Relaxed surfaces of Ba10Ni5Ta4O30 (R-3m)

Miller indices refer to the conventional cell with roughly a = 5.8 Å, c = 71.8 Å. A slab's termination, or an adsorbate's site, needn't be the most stable one. Unless it was free, the lattice is the bulk crystal's, which may come from another functional.

A (0001) slab (10 Ba, 5 Ni, 30 O and 4 Ta atoms), relaxed in r2SCAN:
49
Lattice="5.7642 0 0 -2.8821 4.992 0 0 0 38.2161" pbc="T T F"
Ba 0 0 8.112
O -1.414 2.511 8.463
O 1.414 2.511 8.463
O 0 4.961 8.463
Ta 0 3.328 9.316
Ba 2.882 1.664 10.526
O 0 1.661 10.775
O -1.444 4.161 10.775
O 1.444 4.161 10.775
Ta 0 0 11.75
O 1.281 0.739 13.182
O 4.484 0.739 13.182
O 2.882 3.513 13.182
Ba 0 3.328 13.337
Ni 0 0 14.341
O 0 1.442 15.538
Ba 2.882 1.664 15.481
O -1.633 4.271 15.538
O 1.633 4.271 15.538
Ni 0 0 16.73
O 1.249 0.721 17.918
O 4.515 0.721 17.918
Ba 0 3.328 17.931
O 2.882 3.55 17.918
Ni 0 0 19.108
O 0 1.442 20.298
Ba 2.882 1.664 20.285
O -1.633 4.271 20.298
O 1.633 4.271 20.298
Ni 0 0 21.486
O 1.249 0.721 22.678
O 4.515 0.721 22.678
Ba 0 3.328 22.735
O 2.882 3.55 22.678
Ni 0 0 23.875
Ba 2.882 1.664 24.879
O 0 1.479 25.035
O -1.601 4.253 25.035
O 1.601 4.253 25.035
Ta 0 0 26.466
O 1.438 0.83 27.442
O 4.326 0.83 27.442
O 2.882 3.331 27.442
Ba 0 3.328 27.69
Ta 2.882 1.664 28.901
O 2.882 0.031 29.753
O 1.468 2.48 29.753
O 4.296 2.48 29.753
Ba 0 0 30.104

A (0001) slab with OH added as an adsorbate (10 Ba, 1 H, 5 Ni, 31 O and 4 Ta atoms, net moment 1 μB), relaxed in r2SCAN with the first 40 atoms held:
51
Lattice="5.7642 0 0 -2.8821 4.992 0 0 0 38.2161" pbc="T T F"
Ba 0 0 6.862
O -1.414 2.511 7.213
O 1.414 2.511 7.213
O 0 4.961 7.213
Ta 0 3.328 8.066
Ba 2.882 1.664 9.276
O 0 1.661 9.525
O -1.444 4.161 9.525
O 1.444 4.161 9.525
Ta 0 0 10.5
O 1.281 0.739 11.932
O 4.484 0.739 11.932
O 2.882 3.513 11.932
Ba 0 3.328 12.087
Ni 0 0 13.091
Ba 2.882 1.664 14.231
O 0 1.442 14.288
O -1.633 4.271 14.288
O 1.633 4.271 14.288
Ni 0 0 15.48
O 1.249 0.721 16.668
O 4.515 0.721 16.668
Ba 0 3.328 16.681
O 2.882 3.55 16.668
Ni 0 0 17.858
O 0 1.442 19.048
Ba 2.882 1.664 19.035
O -1.633 4.271 19.048
O 1.633 4.271 19.048
Ni 0 0 20.236
O 1.249 0.721 21.428
O 4.515 0.721 21.428
O 2.882 3.55 21.428
Ba 0 3.328 21.485
Ni 0 0 22.625
Ba 2.882 1.664 23.629
O 0 1.479 23.785
O -1.601 4.253 23.785
O 1.601 4.253 23.785
Ta 0 0 25.216
O 1.416 0.92 26.132
O 4.278 0.776 26.154
O 2.969 3.312 26.176
Ba 0 3.319 26.362
Ta 2.882 1.699 27.601
O 2.564 0.009 28.356
O 4.391 2.22 28.51
O 1.591 2.68 28.482
Ba 2.876 4.984 29.168
H 0.281 3.634 29.843
O 0.293 4.432 30.404

A (0001) slab with OH added as an adsorbate (10 Ba, 1 H, 5 Ni, 31 O and 4 Ta atoms, net moment 0.9 μB), relaxed in r2SCAN with the first 40 atoms held:
51
Lattice="5.7642 0 0 -2.8821 4.992 0 0 0 38.2161" pbc="T T F"
Ba 0 0 6.862
O -1.414 2.511 7.213
O 1.414 2.511 7.213
O 0 4.961 7.213
Ta 0 3.328 8.066
Ba 2.882 1.664 9.276
O 0 1.661 9.525
O -1.444 4.161 9.525
O 1.444 4.161 9.525
Ta 0 0 10.5
O 1.281 0.739 11.932
O 4.484 0.739 11.932
O 2.882 3.513 11.932
Ba 0 3.328 12.087
Ni 0 0 13.091
Ba 2.882 1.664 14.231
O 0 1.442 14.288
O -1.633 4.271 14.288
O 1.633 4.271 14.288
Ni 0 0 15.48
O 1.249 0.721 16.668
O 4.515 0.721 16.668
Ba 0 3.328 16.681
O 2.882 3.55 16.668
Ni 0 0 17.858
O 0 1.442 19.048
Ba 2.882 1.664 19.035
O -1.633 4.271 19.048
O 1.633 4.271 19.048
Ni 0 0 20.236
O 1.249 0.721 21.428
O 4.515 0.721 21.428
O 2.882 3.55 21.428
Ba 0 3.328 21.485
Ni 0 0 22.625
Ba 2.882 1.664 23.629
O 0 1.479 23.785
O -1.601 4.253 23.785
O 1.601 4.253 23.785
Ta 0 0 25.216
O 4.271 0.775 26.137
O 1.421 0.91 26.135
O 2.961 3.308 26.136
Ba -0.001 3.33 26.461
Ta 2.873 1.671 27.609
O 2.608 0.05 28.462
O 4.406 2.238 28.472
O 1.611 2.697 28.47
Ba 0.007 0.019 29.203
O 0.055 0.14 31.816
H 0.338 0.766 32.493

A (0001) slab (10 Ba, 5 Ni, 30 O and 4 Ta atoms), relaxed in r2SCAN with the first 40 atoms held:
49
Lattice="5.7642 0 0 -2.8821 4.992 0 0 0 38.2161" pbc="T T F"
Ba 0 0 6.862
O -1.414 2.511 7.213
O 1.414 2.511 7.213
O 0 4.961 7.213
Ta 0 3.328 8.066
Ba 2.882 1.664 9.276
O 0 1.661 9.525
O -1.444 4.161 9.525
O 1.444 4.161 9.525
Ta 0 0 10.5
O 1.281 0.739 11.932
O 4.484 0.739 11.932
O 2.882 3.513 11.932
Ba 0 3.328 12.087
Ni 0 0 13.091
Ba 2.882 1.664 14.231
O 0 1.442 14.288
O -1.633 4.271 14.288
O 1.633 4.271 14.288
Ni 0 0 15.48
O 1.249 0.721 16.668
O 4.515 0.721 16.668
Ba 0 3.328 16.681
O 2.882 3.55 16.668
Ni 0 0 17.858
O 0 1.442 19.048
Ba 2.882 1.664 19.035
O -1.633 4.271 19.048
O 1.633 4.271 19.048
Ni 0 0 20.236
O 1.249 0.721 21.428
O 4.515 0.721 21.428
O 2.882 3.55 21.428
Ba 0 3.328 21.485
Ni 0 0 22.625
Ba 2.882 1.664 23.629
O 0 1.479 23.785
O -1.601 4.253 23.785
O 1.601 4.253 23.785
Ta 0 0 25.216
O 4.28 0.763 26.183
O 1.402 0.907 26.179
O 2.966 3.331 26.187
Ba 0.002 3.328 26.435
Ta 2.884 1.662 27.64
O 2.637 0.042 28.49
O 4.407 2.26 28.496
O 1.603 2.682 28.496
Ba -2.88 4.99 28.891
